Relaxed structures from a DFT study of gaseous SnMe3(CF3); name: trimethyl(trifluoromethyl)tin

They can include metastable forms and fragments. An ion may have rearranged or come apart. Learned potentials proposed many of the starting structures.

The neutral form of SnMe3(CF3) (4 C, 3 F, 9 H and 1 Sn atoms, singlet), relaxed in ωB97X-D3(BJ):
17
pbc="F F F"
Sn -0.058 -0.01 -0.138
C -2.162 0.197 0.061
H -2.568 -0.613 0.685
H -2.646 0.154 -0.927
H -2.409 1.16 0.53
C 0.835 1.596 -1.203
H 1.93 1.492 -1.2
H 0.572 2.555 -0.733
H 0.487 1.608 -2.246
C 0.52 -1.918 -0.872
H 0.086 -2.713 -0.25
H 0.171 -2.052 -1.907
H 1.615 -2.016 -0.855
F 0.542 1.331 2.476
C 0.759 0.116 1.9
F 2.106 -0.083 1.934
F 0.219 -0.805 2.744

The cation of SnMe3(CF3) (4 C, 3 F, 9 H and 1 Sn atoms, charge +1, doublet), relaxed in ωB97X-D3(BJ):
17
pbc="F F F"
Sn -0.161 -0.158 -0.553
C -2.214 0.03 -0.146
H -2.513 -0.662 0.653
H -2.771 -0.229 -1.061
H -2.458 1.065 0.132
C 0.878 1.446 -1.426
H 1.951 1.38 -1.199
H 0.471 2.405 -1.075
H 0.746 1.389 -2.519
C 0.761 -2.041 -0.413
H 0.302 -2.636 0.389
H 0.616 -2.568 -1.37
H 1.84 -1.929 -0.236
F 0.056 1.749 2.139
C 0.569 0.558 1.972
F 1.876 0.549 1.955
F 0.05 -0.348 2.758

The anion of SnMe3(CF3) (4 C, 3 F, 9 H and 1 Sn atoms, charge -1, doublet), relaxed in ωB97X-D3(BJ):
17
pbc="F F F"
Sn 0.291 -0.529 0.138
C -1.839 -0.079 0.276
H -2.406 -0.922 0.704
H -2.236 0.121 -0.735
H -2.01 0.809 0.905
C 1.045 1.224 -0.919
H 2.124 1.137 -1.129
H 0.882 2.136 -0.322
H 0.516 1.33 -1.881
C 0.143 -1.882 -1.684
H -0.385 -2.815 -1.427
H -0.422 -1.343 -2.467
H 1.148 -2.13 -2.062
F 0.126 1.793 2.433
C 0.709 0.544 2.27
F 2.046 0.773 2.533
F 0.268 -0.167 3.368
